Relaxed structures: amorphous Al72Sr17Si11 oxynitride with 45% N

A learned potential made each cell by melting and quenching, and DFT then relaxed it at 0 K.

A cell of the glass, with its volume free (Al33N25O30Si5Sr8), relaxed in r2SCAN+rVV10:
101
Lattice="10.9234 0 0 0 10.9234 0 0 0 10.9234" pbc="T T T"
N 5.647 9.582 0.137
O 3.848 3.854 0.365
Al 4.011 5.629 0.391
N 2.586 9.95 0.368
Al 4.281 10.694 0.454
Sr 0.21 5.899 0.584
O 8.08 0.183 0.724
N 8.574 5.247 0.753
O 3.074 7.155 0.75
Sr 10.162 9.751 0.844
Al 8.825 1.78 0.984
Al 0.53 2.329 0.958
Sr 6.935 7.228 1.136
Al 6.615 10.456 1.371
Sr 5.852 3.327 1.605
O 5.267 5.677 1.611
O 5.08 0.636 1.814
O 1.136 3.751 1.806
N 10.479 1.103 1.996
Al 9.01 4.391 2.247
O 10.699 7.817 2.164
N 8.475 2.711 2.69
O 6.996 9.421 2.714
Sr 2.308 8.749 2.984
Al 4.223 0.828 3.384
N 10.208 5.074 3.445
O 4.627 8.442 3.386
O 2.57 0.316 3.502
Si 9.743 1.673 3.453
Al 0.793 3.974 3.482
O 4.364 2.546 3.739
Al 10.363 6.992 3.651
Si 5.892 9.324 3.936
O 5.406 10.873 4.332
N 0.211 2.396 4.384
O 8.667 6.762 4.442
N 8.9 0.756 4.584
Al 1.441 0.977 4.647
Sr 5.069 6.359 4.697
N 0.875 7.412 4.803
Sr 6.819 1.927 4.93
N 1.923 4.414 4.94
Al 3.406 3.317 5.016
Al 9.147 5.118 5.048
N 6.462 8.574 5.316
O 0.48 10.612 5.358
Al 8.109 7.91 5.722
Si 9.63 10.744 5.72
O 7.917 4.043 5.757
Al 1.245 5.946 5.85
Al 0.328 8.8 5.83
N 9.456 9.079 5.806
O 2.645 1.825 5.893
Al 0.425 3.41 6.001
O 4.658 4.052 5.952
N 10.521 5.059 6.298
O 3.51 9.328 6.263
Al 5.203 8.91 6.636
N 5.022 7.084 7.097
N 8.111 6.744 7.214
O 9.566 0.354 7.3
O 6.342 2.287 7.475
Al 7.557 3.679 7.471
Si 2.259 1.921 7.555
N 0.717 2.555 7.6
Al 5.014 3.553 7.572
N 1.959 6.237 7.591
N 0.799 8.973 7.626
Al 9.489 5.566 7.722
Al 2.565 9.526 7.679
Al 6.432 6.424 8
N 5.717 10.072 8.057
O 6.23 4.672 8.179
Al 3.622 6.917 8.167
N 2.667 0.398 8.306
N 3.356 3.089 8.376
Al 10.388 10.087 8.358
Al 4.534 0.378 8.539
N 8.983 3.992 8.578
Al 0.764 7.386 8.557
Al 2.348 4.754 8.686
Al 8.454 7.723 8.831
O 10.072 6.738 8.935
Sr 7.678 0.579 9.123
Al 10.694 3.211 9.08
N 3.501 8.507 9.122
O 9.045 9.304 9.198
Al 5.562 8.796 9.449
O 3.691 5.687 9.496
N 6.773 7.4 9.528
O 0.955 4.443 9.635
O 0.146 10.866 9.758
Al 1.789 0.205 10.081
O 4.485 1.153 10.145
O 1.11 7.866 10.226
Al 3.396 2.599 10.25
Al 8.543 3.897 10.429
Si 2.637 8.357 10.617
N 10.038 2.695 10.733
O 1.931 1.798 10.831
O 7.416 2.59 10.833

A cell of the glass, with its volume free (Al32N24O30Si5Sr8), relaxed in r2SCAN+rVV10:
99
Lattice="10.7279 0 0 0 10.7279 0 0 0 10.7279" pbc="T T T"
Al 8.596 9.098 0.071
N 2.154 9.129 0.265
Al 1.559 4.402 0.411
Si 0.861 10.199 0.436
O 7.421 10.366 0.363
N 4.958 4.117 0.472
O 0.232 5.475 0.64
Al 7.662 1.366 0.723
O 0.915 2.81 0.901
N 7.623 7.634 1.036
N 3.782 1.648 1.085
N 10.101 9.543 1.1
Al 5.492 7.323 1.166
N 9.345 1.654 1.313
O 7.594 4.838 1.376
N 3.794 6.539 1.503
Al 3.156 8.264 1.578
O 4.866 8.969 1.634
Al 5.231 2.641 1.741
Si 3.999 4.912 1.761
O 1.186 0.469 1.87
Al 2.2 2.066 1.885
O 2.531 4.189 1.897
O 6.457 1.462 2.063
Si 7.781 6.318 2.128
Sr 0.209 7.347 2.114
Sr 9.752 3.945 2.171
Al 10.119 0.316 2.272
O 6.233 6.501 2.792
Sr 7.177 9.868 2.838
N 4.789 4.005 3.085
O 2.437 8.694 3.128
N 8.951 6.233 3.294
Sr 3.865 10.616 3.412
O 2.551 2.057 3.712
Al 5.989 5.129 3.912
O 9.67 0.208 4.004
O 1.223 6.444 4.05
Al 3.614 3.325 4.34
O 10.482 4.195 4.712
Al 8.945 5.143 4.749
Al 1.929 7.947 4.669
N 7.284 4.181 4.828
O 5.822 9.311 4.835
O 6.358 1.321 4.892
O 0.391 8.877 5.008
O 2.694 4.548 5.247
O 5.152 6.07 5.227
Sr 0.568 2.083 5.271
Al 1.059 5.284 5.385
Si 6.502 2.806 5.623
Al 5.178 7.837 5.574
O 3.44 8.372 5.647
Al 9.932 10.1 5.571
N 4.722 3.165 5.947
Al 10.284 7.568 5.966
Al 5.937 10.712 5.984
O 9.369 6.082 6.214
O 8.964 8.735 6.242
O 4.127 0.269 6.282
Al 4.136 4.953 6.276
O 1.224 6.963 6.378
N 10.066 0.641 6.977
Al 3.214 9.593 7.013
N 7.329 2.639 7.113
O 6.208 7.734 7.105
Al 3.724 1.804 7.221
O 1.151 4.747 7.313
Sr 7.245 5.32 7.265
Al 8.319 1.123 7.363
N 7.087 10.528 7.36
N 1.85 1.853 7.467
Al 7.723 8.853 7.57
N 1.546 9.734 7.71
N 3.913 5.972 7.769
Al 2.097 6.229 7.767
Si 0.809 0.477 8.05
Al 1.405 3.373 8.421
Al 4.906 7.476 8.417
N 3.956 8.947 8.526
Al 6.225 2.546 8.63
N 4.566 1.786 8.811
O 5.778 4.276 8.792
Sr 10.181 5.82 9.144
O 1.539 7.093 9.125
N 8.384 8.233 9.147
Al 2.216 8.72 9.189
O 10.588 3.261 9.282
Al 4.406 5.145 9.527
O 7.94 5.405 9.606
N 2.674 4.074 9.674
N 0.496 0.512 9.793
N 5.51 6.803 10.016
Al 7.357 6.999 10.009
N 7.248 2.471 10.123
Al 3.83 2.67 10.244
Sr 5.042 10.454 10.232
Al 10.437 2.016 10.549
Al 6.885 4.238 10.505

A cell of the glass, with its volume free (Al32N24O29Si5Sr7), relaxed in r2SCAN+rVV10:
97
Lattice="10.5756 0 0 0 10.5756 0 0 0 10.5756" pbc="T T T"
N 4.387 3.569 0.006
Al 2.807 0.343 0.103
O 9.723 5.478 0.105
N 3.686 6.421 0.183
O 6.973 0.448 0.285
Al 3.669 8.337 0.27
O 8.713 2.85 0.447
Sr 7.194 8.295 0.618
O 4.984 9.346 0.749
Sr 1.679 4.927 0.771
Si 0.577 9.754 0.812
N 9.99 8.527 1.042
Al 10.274 2.202 1.056
N 2.273 9.282 1.186
Al 5.591 0.362 1.365
Si 4.31 2.93 1.532
N 3.617 1.296 1.552
N 0.206 0.629 1.679
Al 7.531 2.983 1.846
Al 9.407 5.072 1.849
O 5.85 2.316 1.956
N 7.628 4.822 2.145
Al 4.02 6.094 2.225
O 10.361 3.504 2.36
N 0.16 6.114 2.394
N 3.78 4.21 2.576
N 5.589 6.976 2.588
Al 9.861 7.653 2.688
O 6.575 10.076 2.703
Al 2.546 8.758 3.012
Si 7.003 6.125 3.1
Al 3.099 0.615 3.243
O 8.064 1.934 3.188
N 8.129 7.421 3.326
Al 5.567 8.719 3.333
O 4.067 9.681 3.33
N 2.81 6.988 3.391
Al 0.092 0.488 3.473
Al 7.738 0.308 3.768
Al 1.162 6.27 3.878
N 1.64 10.132 4.023
Si 0.045 3.596 4.062
Al 2.98 3.755 4.191
O 3.329 1.981 4.316
N 9.35 10.08 4.338
O 0.229 2.007 4.429
Sr 5.796 2.782 4.54
N 1.365 4.517 4.523
O 6.615 5.376 4.556
N 10.57 7.615 4.707
O 9.313 4.177 4.841
Al 8.699 8.317 4.844
O 5.837 8.526 5.035
O 6.802 0.606 5.29
Al 0.515 9.277 5.287
Sr 4.537 6.651 5.478
O 3.992 4.214 5.559
Al 7.914 4.885 5.628
Sr 8.956 1.724 6.084
Al 6.168 9.779 6.219
Sr 2.451 0.998 6.413
O 7.277 3.413 6.357
O 7.976 8.869 6.35
O 4.39 10.14 6.715
O 8.062 6.056 6.878
Sr 0.076 6.356 7.077
N 0.748 9.526 7.109
Al 3.551 4.394 7.233
O 2.917 6.012 7.453
O 0.282 1.668 7.62
O 2.592 3.106 7.959
Al 6.676 3.603 7.963
Al 8.048 8.965 8.068
N 5.039 4.279 8.218
O 10.363 4.266 8.244
Al 10.502 0.134 8.332
N 6.282 9.677 8.273
Si 4.525 9.917 8.364
O 8.719 0.084 8.477
Al 0.937 3 8.504
O 6.332 2.017 8.596
Al 7.656 6.202 8.616
Al 1.591 8.908 8.661
N 3.465 8.627 8.925
O 7.821 4.429 8.987
Al 2.871 6.816 9.011
Al 4.545 2.515 9.093
N 8.722 7.628 9.062
Al 7.067 0.554 9.172
N 3.905 0.743 9.194
N 1.12 7.217 9.29
O 6.236 6.439 9.62
Al 9.362 4.035 9.714
N 1.003 10.332 9.785
Al 5.004 5.211 9.913
Al 10.118 7.263 10.205
O 0.569 2.944 10.261

A cell of the glass, with its volume free (Al33N25O30Si5Sr8), relaxed in r2SCAN+rVV10:
101
Lattice="10.823 0 0 0 10.823 0 0 0 10.823" pbc="T T T"
Sr 8.305 5.666 0.131
Al 7.027 8.507 0.132
Si 4.548 6.577 0.243
Si 4.314 9.632 0.155
N 3.582 8.084 0.264
O 0.919 8.988 0.384
Al 7.774 1.391 0.637
O 1.189 1.581 0.577
O 3.411 0.081 0.728
N 5.883 9.776 0.774
O 8.951 2.759 0.852
N 1.742 4.371 1.007
Al 0.367 5.816 1.239
O 8.353 8.066 1.177
Sr 5.137 2.953 1.301
Al 2.068 8.325 1.535
N 4.585 5.751 1.722
Sr 10.686 10.644 1.715
Al 1.632 2.742 1.806
Al 2.807 5.419 2.082
N 6.897 1.233 2.259
N 9.68 5.272 2.251
N 1.604 6.758 2.292
Al 9.487 3.448 2.38
Al 3.243 0.315 2.497
Al 6.138 10.406 2.535
N 3.14 2.127 2.622
O 2.252 9.668 2.697
Al 8.642 8.411 2.892
O 0.283 2.802 3.085
O 10.151 9.082 3.446
O 4.622 10.628 3.424
Al 4.844 5.939 3.535
N 7.116 9.262 3.594
N 8.303 3.366 3.752
O 3.344 4.791 3.759
Al 8.411 5.35 3.766
Al 7.052 2.041 3.861
O 0.584 0.473 4.081
O 8.321 7.127 4.052
Al 3.563 3.022 4.155
N 6.492 5.492 4.303
Sr 0.885 5.745 4.473
Al 6.565 7.629 4.534
Si 0.564 2.002 4.608
N 4.712 7.436 4.603
N 5.386 2.87 4.76
Sr 3.228 9.342 4.914
Al 0.067 9.77 4.977
O 2.029 2.664 5.091
Al 7.573 9.979 5.208
O 9.481 5.19 5.293
N 7.39 0.954 5.499
Al 8.943 3.536 5.484
Si 5.995 4.392 5.539
O 0.581 8.093 5.714
N 10.219 2.259 5.812
O 9.297 10.017 5.794
O 2.547 6.676 6.225
Al 4.296 6.662 6.222
O 6.976 8.541 6.192
Al 6.202 2.055 6.325
Al 9.117 0.896 6.386
Sr 9.164 7.326 6.414
O 1.194 10.436 6.377
N 7.331 3.651 6.497
N 4.84 4.964 6.652
Si 1.362 7.398 7.022
Sr 2.577 2.357 7.443
O 0.274 6.277 7.48
O 5.066 1.836 7.583
N 4.818 7.427 7.872
Al 6.571 7.996 7.918
Al 7.626 4.639 8.037
O 7.461 6.42 7.98
O 9.08 0.753 8.104
Al 1.025 10.062 8.062
Al 4.988 5.549 8.439
N 1.834 8.344 8.378
O 9.218 4.419 8.786
O 10.329 9.267 8.817
O 1.575 0.642 8.95
Al 10.812 5.255 8.89
Al 3.621 8.338 8.942
O 1.245 4.006 8.956
O 6.181 4.253 9.07
Al 5.35 2.57 9.162
N 7.291 9.24 9.171
Al 8.871 10.224 9.205
N 4.373 9.997 9.314
Sr 10.283 2.232 9.627
Al 6.071 10.655 9.663
N 3.804 5.621 9.849
Al 0.451 8.057 9.834
N 3.617 2.646 9.933
N 6.491 1.549 10.132
Al 2.607 4.228 10.135
Al 2.576 1.143 10.332
N 10.736 6.382 10.326
O 6.112 6.995 10.642
O 8.942 0.176 10.802

A cell of the glass, with its volume free (Al32N24O30Si5Sr8), relaxed in r2SCAN+rVV10:
99
Lattice="10.7109 0 0 0 10.7109 0 0 0 10.7109" pbc="T T T"
Si 7.57 6.073 0.139
N 5.082 1.929 0.2
Al 1.477 0.853 0.26
O 7.84 2.868 0.394
O 2.264 2.388 0.51
N 2.283 9.874 0.537
Sr 6.582 10.339 0.472
Al 5.275 7.408 0.664
O 7.046 7.562 0.688
O 10.452 3.854 0.781
N 10.157 8.725 0.935
Sr 2.119 4.872 1.054
Si 9.573 10.406 1.069
Al 3.752 2.162 1.399
O 8.236 5.495 1.549
N 0.097 0.872 1.567
Al 1.149 8.778 1.576
O 4.847 8.831 1.797
Al 3.503 9.965 1.831
Al 8.041 3.77 1.864
O 2.032 7.239 1.861
Al 10.595 2.703 2.077
O 4.932 6.319 2.105
O 8.333 10.35 2.131
O 3.918 3.634 2.431
N 3.199 0.816 2.668
Sr 8.441 7.915 2.799
O 6.613 3.812 2.853
O 9.118 3.008 3
Al 5.192 4.778 3.033
Al 1.192 0.709 3.148
O 1.099 9.594 3.231
Al 4.872 7.699 3.308
N 1.174 2.696 3.46
Si 1.994 6.845 3.492
O 2.429 5.26 3.775
Al 2.782 3.512 3.851
N 0.392 6.959 4.009
O 5.524 0.01 4.081
Sr 7.892 1.058 4.18
N 3.255 7.823 4.201
Al 4.084 0.952 4.272
N 6.271 7.846 4.478
Al 0.223 8.647 4.532
O 10.602 0.744 4.617
Sr 8.105 4.869 4.609
O 5.285 5.319 4.721
O 9.233 8.95 4.893
Al 0.302 2.467 5.086
N 3.717 2.58 5.103
Al 5.87 9.474 5.324
O 3.169 0.037 5.551
Al 3.074 8.931 5.681
O 10.103 3.764 5.804
Al 5.248 6.818 5.811
O 7.684 2.769 5.968
Sr 0.928 5.618 6.029
Al 0.394 0.11 6.218
N 1.212 9.058 6.173
N 7.126 10.456 6.228
Al 8.407 9.23 6.443
Al 2.955 1.622 6.481
Sr 5.489 3.607 6.63
N 4.667 8.552 6.588
N 1.123 1.74 6.664
Al 8.807 3.549 7.086
O 8.124 5.177 7.067
O 9.932 7.237 7.085
N 9.819 10.082 7.323
O 5.29 5.896 7.353
Si 0.11 8.565 7.438
O 7.459 8.072 7.631
Al 6.801 0.6 7.736
O 2.23 6.683 7.734
O 3.886 1.837 7.93
Al 8.459 6.617 7.946
O 1.583 4.085 8.126
Al 5.729 8.629 8.187
Al 0.732 2.532 8.294
N 6.821 2.17 8.738
N 9.693 3.163 8.739
Si 2.022 5.52 8.838
N 5.647 10.365 8.814
Sr 2.878 8.888 8.962
Al 4.977 5.928 9.086
N 0.393 8.721 9.078
Al 10.265 10.384 9.097
Al 4.942 1.302 9.195
O 0.851 0.966 9.29
O 3.44 5.19 9.614
N 4.938 7.677 9.618
Al 8.519 2.024 9.69
N 8.889 6.266 9.75
N 0.782 5.91 9.939
Al 10.1 4.673 9.962
N 8.962 0.276 10.227
N 6.262 5.107 10.238
Al 10.418 7.446 10.199
Al 6.272 3.235 10.308

A cell of the glass, with its volume free (Al32N24O29Si5Sr7), relaxed in r2SCAN+rVV10:
97
Lattice="10.7635 0 0 0 10.7635 0 0 0 10.7635" pbc="T T T"
O 1.542 8.896 0.151
O 6.862 10.413 0.15
Sr 8.513 4.253 0.311
Al 3.399 6.407 0.27
O 4.669 5.138 0.572
N 5.069 2.159 0.743
Al 0.369 5.861 0.785
N 2.41 2.633 1.035
O 9.569 9.542 1.13
Al 6.268 0.862 1.299
Sr 5.653 8.447 1.28
N 10.449 1.492 1.379
Al 9.47 7.726 1.434
O 0.034 4.327 1.54
O 3.112 7.479 1.719
Si 1.674 8.325 1.703
O 7.741 1.433 2.028
Al 0.878 2.844 2.017
N 0.435 7.231 2.095
Al 10.73 10.544 2.102
O 7.094 4.381 2.204
Al 5.545 5.141 2.167
O 5.216 10.597 2.246
Al 3.863 2.624 2.258
Si 9.178 1.692 2.681
O 8.28 7.63 2.734
N 1.503 9.713 2.688
O 5.625 6.696 2.946
N 4.439 4.123 3.172
Sr 2.535 5.699 3.546
O 9.844 0.405 3.59
N 9.142 3.021 3.696
N 1.295 2.922 3.821
Al 7.586 3.943 3.845
Al 4.814 0.154 3.867
Al 7.081 6.962 3.879
N 3.931 1.756 4.063
Al 2.174 9.859 4.343
Al 10.587 3.67 4.511
Sr 9.986 7.487 4.494
O 3.886 9.508 4.531
Si 4.817 3.308 4.635
O 7.862 5.546 4.635
O 6.309 0.248 4.715
O 0.394 5.4 4.739
Al 2.456 2.44 5.096
N 6.446 3.096 5.113
N 6.552 8.122 5.264
O 9.017 9.428 5.337
Al 10.193 10.683 5.328
Al 7.349 9.842 5.521
O 3.511 6.834 5.57
Al 4.631 8.237 5.585
N 1.15 10.161 5.718
N 3.738 3.806 5.905
Al 6.38 1.457 6.07
O 10.311 3.806 6.413
Si 0.265 5.378 6.387
Al 3.348 5.446 6.72
O 10.007 6.513 6.828
N 1.963 2.035 6.876
N 7.401 0.242 7.004
O 10.091 0.702 6.953
Sr 7.827 4.573 6.962
Al 6.631 7.81 7.106
O 4.992 1.575 7.157
Al 1.097 0.446 7.286
N 1.613 5.117 7.321
N 5.041 8.667 7.351
Al 3.655 2.622 7.49
Al 0.884 3.338 7.691
Al 8.86 10.695 8.028
O 4.332 5.983 8.106
N 7.256 6.568 8.165
Al 3.958 7.742 8.42
O 2.496 8.718 8.581
Sr 5.64 10.623 8.734
Sr 0.465 7.336 8.795
N 8.677 9.076 9.022
N 1.004 0.178 9.152
N 3.532 3.035 9.313
N 0.397 3.131 9.428
Al 5.934 6.076 9.404
O 6.387 4.291 9.484
O 9.061 0.885 9.635
Al 8.226 7.348 9.57
Si 2.138 9.864 9.722
Al 10.699 1.48 10.069
O 4.478 7.445 10.076
Al 1.952 3.805 10.233
O 3.494 10.674 10.209
Al 5.023 3.616 10.322
N 1.88 5.631 10.54
Al 8.556 10.153 10.518
Al 3.456 1.634 10.625
N 9.633 6.631 10.67
O 6.932 6.854 10.714
